Relaxed structures: P63/mmc Ta4AlC3(0001) on Fm-3m Au(110)

11 cells of Ta4AlC3(0001) on 8 of Au(110), with [5-4-10] along [001]; the film is strained by +4.9% and −1.6% in the plane and −1.2% along its normal. The learned potential PET-MAD placed the film on the substrate, for up to three pairs of terminations. DFT then relaxed up to 6 Å on each side of the interface, with the rest of the substrate held and the rest of the film rigid, and the same atoms of each slab alone.

The interface (11 Al, 64 Au, 33 C and 44 Ta atoms), relaxed in r2SCAN+rVV10:
152
Lattice="0 8.2232 0 -11.6294 0 0 0 0 35.84" pbc="T T F"
Au -10.17 2.052 6.884
Au -7.262 2.052 6.884
Au -4.355 2.052 6.884
Au -1.448 2.052 6.884
Au -10.17 6.164 6.884
Au -7.262 6.164 6.884
Au -4.355 6.164 6.884
Au -1.448 6.164 6.884
Au -11.625 4.108 8.143
Au -8.717 4.108 8.143
Au -5.81 4.108 8.143
Au -2.903 4.108 8.143
Au -11.625 8.22 8.143
Au -8.717 8.22 8.143
Au -5.81 8.22 8.143
Au -2.903 8.22 8.143
Au -10.172 2.054 9.727
Au -7.264 2.054 9.727
Au -4.357 2.054 9.727
Au -1.45 2.054 9.727
Au -10.172 6.166 9.727
Au -7.264 6.166 9.727
Au -4.357 6.166 9.727
Au -1.45 6.166 9.727
Au -11.628 0.001 11.141
Au -8.72 0.001 11.141
Au -5.813 0.001 11.141
Au -2.906 0.001 11.141
Au -11.628 4.112 11.141
Au -8.72 4.112 11.141
Au -5.813 4.112 11.141
Au -2.906 4.112 11.141
Au -4.521 2.097 12.531
Au -10.033 6.103 12.518
Au -4.282 6.189 12.511
Au -10.345 2.063 12.605
Au -7.421 2.067 12.642
Au -1.525 2.1 12.58
Au -7.149 6.11 12.566
Au -1.289 6.169 12.58
Au -3.083 0.147 13.991
Au -3.051 4.019 14.029
Au -6.119 8.206 14.162
Au -8.915 0.315 14.26
Au -6.573 3.868 14.511
Au -0.226 3.995 14.507
Au -9.247 3.079 14.891
Au -8.428 5.849 14.935
Au -11.001 6.855 14.887
Au -0.57 1.199 14.968
Au -4.885 5.916 15.131
Au -1.98 6.252 15.22
Au -4.598 2.081 15.255
Au -6.004 0.626 17.034
Au -8.926 0.063 17.054
Au -2.493 1.644 17.066
Au -10.87 2.381 17.088
Au -7.619 3.117 17.098
Au -1.441 4.42 17.116
Au -10.028 5.234 17.101
Au -6.803 6.056 17.145
Au -4.555 4.021 17.153
Au -3.611 7.159 17.187
Au -0.438 7.699 17.204
Ta -4.29 2.024 19.215
Ta -10.62 0.56 19.282
Ta -7.481 1.303 19.262
Ta -1.087 2.776 19.273
Ta -9.542 3.537 19.264
Ta -6.376 4.283 19.281
Ta -3.195 5.055 19.271
Ta -0.057 5.787 19.268
Ta -8.527 6.536 19.259
Ta -5.351 7.272 19.291
Ta -2.155 8.042 19.312
C -3.949 0.297 20.431
C -9.222 1.784 20.436
C -6.048 2.517 20.405
C -2.888 3.266 20.386
C -11.327 4.021 20.414
C -8.158 4.776 20.415
C -4.981 5.522 20.43
C -1.814 6.277 20.434
C -10.29 7.01 20.42
C -7.124 7.758 20.42
C -0.752 1.039 20.451
Ta -8.882 0.016 21.695
Ta -5.71 0.778 21.692
Ta -2.543 1.523 21.696
Ta -10.986 2.268 21.701
Ta -7.815 3.009 21.696
Ta -4.65 3.747 21.68
Ta -1.48 4.508 21.693
Ta -9.932 5.253 21.691
Ta -6.775 5.994 21.695
Ta -3.584 6.755 21.7
Ta -0.42 7.492 21.701
C -10.638 0.503 23.033
C -7.468 1.249 23.029
C -4.298 1.996 23.027
C -1.124 2.747 23.03
C -9.573 3.496 23.029
C -6.403 4.239 23.027
C -3.239 4.987 23.023
C -0.065 5.73 23.027
C -8.524 6.482 23.029
C -5.354 7.233 23.027
C -2.177 7.985 23.034
Ta -3.943 0.237 24.329
Ta -0.772 0.985 24.329
Ta -9.23 1.732 24.329
Ta -6.058 2.48 24.329
Ta -2.886 3.227 24.329
Ta -11.344 3.975 24.329
Ta -8.172 4.723 24.329
Ta -5.001 5.47 24.329
Ta -1.829 6.218 24.329
Ta -10.287 6.965 24.329
Ta -7.115 7.713 24.329
C -5.709 0.726 25.606
C -2.537 1.473 25.606
C -10.995 2.221 25.606
C -7.823 2.969 25.606
C -4.651 3.716 25.606
C -1.48 4.464 25.606
C -9.938 5.211 25.606
C -6.766 5.959 25.606
C -3.594 6.706 25.606
C -0.422 7.454 25.606
C -8.88 8.201 25.606
Ta -10.651 0.46 26.777
Ta -7.479 1.207 26.777
Ta -4.307 1.955 26.777
Ta -1.136 2.702 26.777
Ta -9.593 3.45 26.777
Ta -6.422 4.197 26.777
Ta -3.25 4.945 26.777
Ta -0.078 5.693 26.777
Ta -8.536 6.44 26.777
Ta -5.364 7.188 26.777
Ta -2.193 7.935 26.777
Al -3.948 0.186 28.945
Al -0.777 0.933 28.945
Al -9.234 1.681 28.945
Al -6.063 2.428 28.945
Al -2.891 3.176 28.945
Al -11.349 3.924 28.945
Al -8.177 4.671 28.945
Al -5.005 5.419 28.945
Al -1.834 6.166 28.945
Al -10.292 6.914 28.945
Al -7.12 7.662 28.945

The strained slab of P63/mmc Ta4AlC3(0001) alone (11 Al, 33 C and 44 Ta atoms), relaxed in r2SCAN+rVV10:
88
Lattice="0 8.2232 0 -11.6294 0 0 0 0 23.04" pbc="T T F"
Ta -10.599 0.518 6.685
Ta -7.427 1.265 6.685
Ta -4.255 2.013 6.685
Ta -1.084 2.76 6.685
Ta -9.542 3.508 6.685
Ta -6.37 4.255 6.685
Ta -3.198 5.003 6.685
Ta -0.027 5.751 6.685
Ta -8.484 6.498 6.685
Ta -5.313 7.246 6.685
Ta -2.141 7.993 6.685
C -3.908 0.248 7.816
C -0.737 0.995 7.816
C -9.195 1.743 7.816
C -6.023 2.491 7.816
C -2.851 3.238 7.816
C -11.309 3.986 7.816
C -8.137 4.733 7.816
C -4.966 5.481 7.816
C -1.794 6.229 7.816
C -10.252 6.976 7.816
C -7.08 7.724 7.816
Ta -5.674 0.729 9.107
Ta -2.502 1.477 9.107
Ta -10.96 2.224 9.107
Ta -7.789 2.972 9.107
Ta -4.617 3.72 9.107
Ta -1.445 4.467 9.107
Ta -9.903 5.215 9.107
Ta -6.731 5.962 9.107
Ta -3.56 6.709 9.107
Ta -0.388 7.457 9.107
Ta -8.846 8.205 9.107
C -10.61 0.461 10.436
C -7.439 1.208 10.436
C -4.267 1.956 10.436
C -1.095 2.703 10.436
C -9.553 3.451 10.436
C -6.381 4.199 10.436
C -3.21 4.946 10.436
C -0.038 5.694 10.436
C -8.496 6.441 10.436
C -5.324 7.189 10.436
C -2.153 7.936 10.436
Ta -3.919 0.192 11.735
Ta -0.748 0.939 11.735
Ta -9.205 1.687 11.735
Ta -6.034 2.434 11.735
Ta -2.862 3.182 11.735
Ta -11.32 3.929 11.735
Ta -8.148 4.677 11.735
Ta -4.976 5.425 11.735
Ta -1.805 6.172 11.735
Ta -10.263 6.92 11.735
Ta -7.091 7.667 11.735
C -5.684 0.68 13.012
C -2.513 1.428 13.012
C -10.97 2.175 13.012
C -7.799 2.923 13.012
C -4.627 3.67 13.012
C -1.456 4.418 13.012
C -9.913 5.166 13.012
C -6.742 5.913 13.012
C -3.57 6.661 13.012
C -0.398 7.408 13.012
C -8.856 8.156 13.012
Ta -10.626 0.414 14.183
Ta -7.455 1.162 14.183
Ta -4.283 1.909 14.183
Ta -1.111 2.657 14.183
Ta -9.569 3.404 14.183
Ta -6.397 4.152 14.183
Ta -3.226 4.899 14.183
Ta -0.054 5.647 14.183
Ta -8.512 6.395 14.183
Ta -5.34 7.142 14.183
Ta -2.169 7.89 14.183
Al -3.924 0.14 16.352
Al -0.753 0.888 16.352
Al -9.21 1.635 16.352
Al -6.039 2.383 16.352
Al -2.867 3.13 16.352
Al -11.325 3.878 16.352
Al -8.153 4.626 16.352
Al -4.981 5.373 16.352
Al -1.81 6.121 16.352
Al -10.267 6.868 16.352
Al -7.096 7.616 16.352

The interface (11 Al, 64 Au, 33 C and 44 Ta atoms), relaxed in r2SCAN+rVV10:
152
Lattice="0 8.2232 0 -11.6294 0 0 0 0 35.84" pbc="T T F"
Au -10.17 2.052 7.126
Au -7.262 2.052 7.126
Au -4.355 2.052 7.126
Au -1.448 2.052 7.126
Au -10.17 6.164 7.126
Au -7.262 6.164 7.126
Au -4.355 6.164 7.126
Au -1.448 6.164 7.126
Au -11.625 4.108 8.385
Au -8.717 4.108 8.385
Au -5.81 4.108 8.385
Au -2.903 4.108 8.385
Au -11.625 8.22 8.385
Au -8.717 8.22 8.385
Au -5.81 8.22 8.385
Au -2.903 8.22 8.385
Au -10.172 2.054 9.968
Au -7.264 2.054 9.968
Au -4.357 2.054 9.968
Au -1.45 2.054 9.968
Au -10.172 6.166 9.968
Au -7.264 6.166 9.968
Au -4.357 6.166 9.968
Au -1.45 6.166 9.968
Au -11.628 0.001 11.383
Au -8.72 0.001 11.383
Au -5.813 0.001 11.383
Au -2.906 0.001 11.383
Au -11.628 4.112 11.383
Au -8.72 4.112 11.383
Au -5.813 4.112 11.383
Au -2.906 4.112 11.383
Au -7.278 2.053 12.79
Au -4.348 2.079 12.835
Au -7.258 6.143 12.85
Au -10.229 6.161 12.818
Au -10.19 2.072 12.909
Au -1.459 2.094 12.881
Au -4.328 6.151 12.856
Au -1.478 6.173 12.871
Au -8.784 8.162 14.191
Au -2.934 0.119 14.286
Au -0.016 0.093 14.307
Au -8.789 4.119 14.28
Au -5.793 4.094 14.251
Au -0.014 4.112 14.304
Au -5.838 8.195 14.263
Au -2.838 4.067 14.421
Au -7.549 2.043 15.548
Au -4.519 2.11 15.728
Au -10.172 6.086 15.674
Au -7.129 5.944 15.78
Au -4.308 6.148 15.767
Au -1.547 6.422 15.779
Au -0.907 2.159 16.028
Au -8.481 8.163 17.005
Au -5.687 8.166 17.142
Au -2.784 0.434 17.155
Au -9.842 2.582 17.151
Au -11.308 8.066 17.246
Au -3.286 4.04 17.299
Au -0.313 4.575 17.321
Au -6.392 3.547 17.443
Au -8.714 5.489 17.981
Al -9.568 0.74 19.132
Al -6.122 1.538 19.095
Al -3.074 2.217 19.098
Al -8.401 3.378 19.15
Al -5.026 4.732 19.123
Al -2.057 5.28 19.135
Al -10.853 6.136 19.088
Al -7.058 7.051 19.054
Al -4.113 7.636 19.12
Al -1.223 0.131 19.166
Al -11.553 2.918 19.163
Ta -8.752 5.57 21.203
Ta -7.686 0.361 21.302
Ta -4.5 1.101 21.333
Ta -1.345 1.842 21.328
Ta -6.609 3.324 21.317
Ta -0.297 4.814 21.343
Ta -5.553 6.331 21.303
Ta -2.401 7.057 21.324
Ta -10.88 7.816 21.332
Ta -9.815 2.559 21.352
Ta -3.445 4.064 21.354
C -2.743 0.601 22.529
C -11.218 1.344 22.535
C -8.021 2.112 22.51
C -4.862 2.853 22.523
C -1.687 3.595 22.535
C -10.127 4.36 22.486
C -6.992 5.1 22.467
C -3.805 5.835 22.52
C -0.639 6.576 22.523
C -9.089 7.317 22.472
C -5.92 8.088 22.509
Ta -0.98 0.111 23.785
Ta -9.434 0.865 23.777
Ta -6.274 1.616 23.78
Ta -3.101 2.359 23.789
Ta -11.558 3.102 23.785
Ta -8.385 3.864 23.754
Ta -5.218 4.608 23.773
Ta -2.04 5.35 23.79
Ta -10.486 6.095 23.765
Ta -7.336 6.842 23.752
Ta -4.162 7.583 23.786
C -7.674 0.384 25.093
C -4.503 1.131 25.093
C -1.331 1.879 25.093
C -9.789 2.627 25.093
C -6.617 3.374 25.093
C -3.445 4.122 25.093
C -0.274 4.869 25.093
C -8.731 5.617 25.093
C -5.56 6.364 25.093
C -2.388 7.112 25.093
C -10.846 7.859 25.093
Ta -2.729 0.662 26.399
Ta -11.187 1.41 26.399
Ta -8.015 2.157 26.399
Ta -4.844 2.905 26.399
Ta -1.672 3.652 26.399
Ta -10.13 4.4 26.399
Ta -6.958 5.147 26.399
Ta -3.787 5.895 26.399
Ta -0.615 6.643 26.399
Ta -9.073 7.39 26.399
Ta -5.901 8.138 26.399
C -0.968 0.178 27.669
C -9.426 0.925 27.669
C -6.254 1.673 27.669
C -3.083 2.42 27.669
C -11.54 3.168 27.669
C -8.369 3.916 27.669
C -5.197 4.663 27.669
C -2.025 5.411 27.669
C -10.483 6.158 27.669
C -7.311 6.906 27.669
C -4.14 7.653 27.669
Ta -7.663 0.437 28.844
Ta -4.491 1.184 28.844
Ta -1.32 1.932 28.844
Ta -9.777 2.679 28.844
Ta -6.606 3.427 28.844
Ta -3.434 4.174 28.844
Ta -0.262 4.922 28.844
Ta -8.72 5.67 28.844
Ta -5.548 6.417 28.844
Ta -2.377 7.165 28.844
Ta -10.835 7.912 28.844

The strained slab of P63/mmc Ta4AlC3(0001) alone (11 Al, 33 C and 44 Ta atoms), relaxed in r2SCAN+rVV10:
88
Lattice="0 8.2232 0 -11.6294 0 0 0 0 23.04" pbc="T T F"
Al -0.981 0.085 6.618
Al -9.44 0.83 6.617
Al -6.266 1.579 6.617
Al -3.094 2.327 6.618
Al -11.555 3.073 6.617
Al -8.381 3.823 6.617
Al -5.21 4.569 6.618
Al -2.04 5.315 6.617
Al -10.493 6.065 6.618
Al -7.326 6.811 6.617
Al -4.153 7.56 6.617
Ta -7.674 0.361 8.83
Ta -4.502 1.109 8.83
Ta -1.331 1.856 8.831
Ta -9.789 2.604 8.829
Ta -6.617 3.352 8.83
Ta -3.445 4.099 8.83
Ta -0.274 4.846 8.829
Ta -8.731 5.594 8.831
Ta -5.56 6.342 8.83
Ta -2.388 7.089 8.83
Ta -10.846 7.837 8.83
C -2.735 0.63 10.018
C -11.193 1.378 10.018
C -8.021 2.125 10.018
C -4.849 2.873 10.018
C -1.678 3.621 10.018
C -10.136 4.368 10.018
C -6.964 5.116 10.018
C -3.792 5.863 10.018
C -0.621 6.611 10.018
C -9.078 7.359 10.018
C -5.907 8.106 10.018
Ta -0.971 0.144 11.288
Ta -9.429 0.892 11.288
Ta -6.257 1.639 11.288
Ta -3.086 2.387 11.288
Ta -11.543 3.134 11.288
Ta -8.372 3.882 11.288
Ta -5.2 4.629 11.288
Ta -2.028 5.377 11.288
Ta -10.486 6.125 11.288
Ta -7.314 6.872 11.288
Ta -4.143 7.62 11.288
C -7.662 0.41 12.6
C -4.49 1.157 12.6
C -1.319 1.905 12.6
C -9.777 2.652 12.6
C -6.605 3.4 12.6
C -3.433 4.147 12.6
C -0.262 4.895 12.6
C -8.719 5.643 12.6
C -5.548 6.39 12.6
C -2.376 7.138 12.6
C -10.834 7.885 12.6
Ta -2.717 0.688 13.906
Ta -11.175 1.435 13.906
Ta -8.003 2.183 13.906
Ta -4.832 2.931 13.906
Ta -1.66 3.678 13.906
Ta -10.118 4.426 13.906
Ta -6.946 5.173 13.906
Ta -3.775 5.921 13.906
Ta -0.603 6.668 13.906
Ta -9.061 7.416 13.906
Ta -5.889 8.164 13.906
C -0.956 0.203 15.176
C -9.414 0.951 15.176
C -6.242 1.699 15.176
C -3.07 2.446 15.176
C -11.528 3.194 15.176
C -8.357 3.941 15.176
C -5.185 4.689 15.176
C -2.013 5.436 15.176
C -10.471 6.184 15.176
C -7.299 6.931 15.176
C -4.128 7.679 15.176
Ta -7.651 0.463 16.352
Ta -4.479 1.21 16.352
Ta -1.308 1.958 16.352
Ta -9.765 2.705 16.352
Ta -6.594 3.453 16.352
Ta -3.422 4.2 16.352
Ta -0.25 4.948 16.352
Ta -8.708 5.695 16.352
Ta -5.536 6.443 16.352
Ta -2.365 7.191 16.352
Ta -10.822 7.938 16.352
